Relaxed structures: F-43m ZnTe(110) on Fm-3m NdN(100)

3 cells of ZnTe(110) on 6 of NdN(100), with [1-1-2] along [011]; the film is strained by +3.5% and −2.4% in the plane and +0.0% along its normal. The learned potential PET-MAD placed the film on the substrate, for up to three pairs of terminations. DFT then relaxed up to 6 Å on each side of the interface, with the rest of the substrate held and the rest of the film rigid, and the same atoms of each slab alone.

The interface (54 N, 54 Nd, 27 Te and 27 Zn atoms), relaxed in r2SCAN+rVV10:
162
Lattice="7.2753 0 0 0 10.913 0 0 0 56" pbc="T T F"
Nd 0.002 0.001 7.56
Nd 3.639 0.001 7.56
Nd 0.002 3.639 7.56
Nd 3.639 3.639 7.56
Nd 0.002 7.277 7.56
Nd 3.639 7.277 7.56
N 1.816 1.813 7.678
N 5.454 1.813 7.678
N 1.816 5.45 7.678
N 5.454 5.45 7.678
N 1.816 9.088 7.678
N 5.454 9.088 7.678
N 3.636 0.002 10.053
N 7.274 0.002 10.053
N 3.636 3.64 10.053
N 7.274 3.64 10.053
N 3.636 7.277 10.053
N 7.274 7.277 10.053
Nd 1.82 1.819 10.155
Nd 5.458 1.819 10.155
Nd 1.82 5.456 10.155
Nd 5.458 5.456 10.155
Nd 1.82 9.094 10.155
Nd 5.458 9.094 10.155
Nd 0 0 12.816
Nd 3.638 0 12.816
N 1.819 1.819 12.816
N 5.457 1.819 12.816
Nd 0 3.638 12.816
Nd 3.638 3.638 12.816
N 1.819 5.457 12.816
N 5.457 5.457 12.816
Nd 0 7.275 12.816
Nd 3.638 7.275 12.816
N 1.819 9.094 12.816
N 5.457 9.094 12.816
N 0 0 15.388
N 3.638 0 15.388
Nd 1.819 1.819 15.388
Nd 5.457 1.819 15.388
N 0 3.638 15.388
N 3.638 3.638 15.388
Nd 1.819 5.457 15.388
Nd 5.457 5.457 15.388
N 0 7.275 15.388
N 3.638 7.275 15.388
Nd 1.819 9.094 15.388
Nd 5.457 9.094 15.388
Nd 0 0 17.96
Nd 3.638 0 17.96
N 1.819 1.819 17.96
N 5.457 1.819 17.96
Nd 0 3.638 17.96
Nd 3.638 3.638 17.96
N 1.819 5.457 17.96
N 5.457 5.457 17.96
Nd 0 7.275 17.96
Nd 3.638 7.275 17.96
N 1.819 9.094 17.96
N 5.457 9.094 17.96
N 0 0 20.533
N 3.638 0 20.533
Nd 1.819 1.819 20.533
Nd 5.457 1.819 20.533
N 0 3.638 20.533
N 3.638 3.638 20.533
Nd 1.819 5.457 20.533
Nd 5.457 5.457 20.533
N 0 7.275 20.533
N 3.638 7.275 20.533
Nd 1.819 9.094 20.533
Nd 5.457 9.094 20.533
Nd 0 0 23.105
Nd 3.638 0 23.105
N 1.819 1.819 23.105
N 5.457 1.819 23.105
Nd 0 3.638 23.105
Nd 3.638 3.638 23.105
N 1.819 5.457 23.105
N 5.457 5.457 23.105
Nd 0 7.275 23.105
Nd 3.638 7.275 23.105
N 1.819 9.094 23.105
N 5.457 9.094 23.105
Nd 1.793 1.829 25.646
N 7.272 0.018 25.728
Nd 5.421 1.797 25.682
N 0.025 3.624 25.719
N 3.545 3.62 25.702
Nd 1.798 5.436 25.67
Nd 5.458 5.479 25.668
N 3.702 7.325 25.676
N 7.243 7.279 25.741
Nd 1.848 9.084 25.7
Nd 5.472 9.073 25.712
N 3.637 0.01 25.791
N 5.328 2.051 27.98
N 1.932 5.621 27.996
N 1.764 9.238 28.042
N 5.426 5.466 28.076
Nd 7.074 3.636 28.216
Nd 3.585 3.697 28.212
Nd 3.679 7.222 28.199
Nd 0.043 10.851 28.208
Nd 3.617 0.046 28.304
Nd 0.117 7.209 28.291
N 5.553 9.075 28.356
N 1.791 1.782 28.547
Zn 5.481 9.204 30.371
Zn 1.357 1.883 30.491
Te 5.882 0.831 31.032
Te 0.89 4.53 31.123
Te 3.173 8.177 31.175
Zn 3.108 5.674 31.665
Te 2.132 0.933 32.944
Te 6.851 8.189 32.906
Zn 4.626 1.681 33.169
Te 4.655 4.409 33.236
Zn 7.009 5.587 33.255
Zn 1.958 9.211 33.268
Zn 0.971 1.853 35.189
Zn 5.795 9.073 35.182
Te 5.814 0.844 35.318
Te 0.94 4.526 35.316
Zn 3.361 5.511 35.288
Te 3.31 8.186 35.279
Te 2.128 0.904 37.411
Zn 4.572 1.863 37.411
Te 4.553 4.542 37.411
Zn 6.997 5.5 37.411
Te 6.978 8.179 37.411
Zn 2.147 9.138 37.411
Te 5.766 0.904 39.562
Zn 0.935 1.863 39.563
Te 0.916 4.542 39.562
Zn 3.36 5.5 39.563
Te 3.341 8.179 39.562
Zn 5.785 9.138 39.563
Te 2.128 0.904 41.713
Zn 4.572 1.863 41.714
Te 4.553 4.542 41.713
Zn 6.997 5.5 41.714
Te 6.978 8.179 41.713
Zn 2.147 9.138 41.714
Zn 0.928 1.87 43.837
Zn 3.353 5.508 43.837
Zn 5.778 9.146 43.837
Te 5.754 0.911 43.875
Te 0.904 4.548 43.875
Te 3.329 8.186 43.875
Te 2.134 0.901 45.982
Te 4.559 4.539 45.982
Te 6.984 8.176 45.982
Zn 4.584 1.854 46.079
Zn 7.009 5.492 46.079
Zn 2.159 9.13 46.079
Zn 0.566 2.159 47.614
Zn 2.991 5.797 47.614
Zn 5.416 9.434 47.614
Te 5.642 1.006 48.333
Te 0.791 4.644 48.333
Te 3.216 8.281 48.333

The strained slab of F-43m ZnTe(110) alone (27 Te and 27 Zn atoms), relaxed in r2SCAN+rVV10:
54
Lattice="7.2753 0 0 0 10.913 0 0 0 30.72" pbc="T T F"
Te 5.572 1.118 6.589
Te 0.721 4.757 6.588
Te 3.145 8.394 6.589
Zn 0.493 2.274 7.308
Zn 2.918 5.912 7.308
Zn 5.343 9.549 7.309
Zn 4.514 1.968 8.844
Zn 6.938 5.605 8.844
Zn 2.088 9.243 8.844
Te 2.063 1.015 8.941
Te 4.487 4.653 8.941
Te 6.913 8.29 8.942
Te 5.684 1.026 11.047
Te 0.834 4.663 11.047
Te 3.257 8.3 11.047
Zn 0.857 1.985 11.086
Zn 3.281 5.622 11.086
Zn 5.705 9.26 11.086
Te 2.059 1.016 13.209
Zn 4.503 1.974 13.21
Te 4.484 4.654 13.209
Zn 6.929 5.612 13.21
Te 6.91 8.291 13.209
Zn 2.078 9.25 13.21
Te 5.697 1.016 15.36
Zn 0.866 1.974 15.361
Te 0.847 4.654 15.36
Zn 3.291 5.612 15.361
Te 3.272 8.291 15.36
Zn 5.716 9.25 15.361
Te 2.059 1.016 17.512
Zn 4.503 1.974 17.512
Te 4.484 4.654 17.512
Zn 6.929 5.612 17.512
Te 6.91 8.291 17.512
Zn 2.078 9.25 17.512
Zn 0.859 1.982 19.636
Zn 3.284 5.619 19.636
Zn 5.709 9.257 19.636
Te 5.686 1.022 19.673
Te 0.835 4.66 19.673
Te 3.26 8.298 19.673
Te 2.065 1.013 21.781
Te 4.49 4.65 21.781
Te 6.915 8.288 21.781
Zn 4.515 1.966 21.878
Zn 6.94 5.604 21.878
Zn 2.09 9.241 21.878
Zn 0.497 2.271 23.413
Zn 2.922 5.908 23.413
Zn 5.347 9.546 23.413
Te 5.573 1.118 24.132
Te 0.723 4.755 24.132
Te 3.148 8.393 24.132
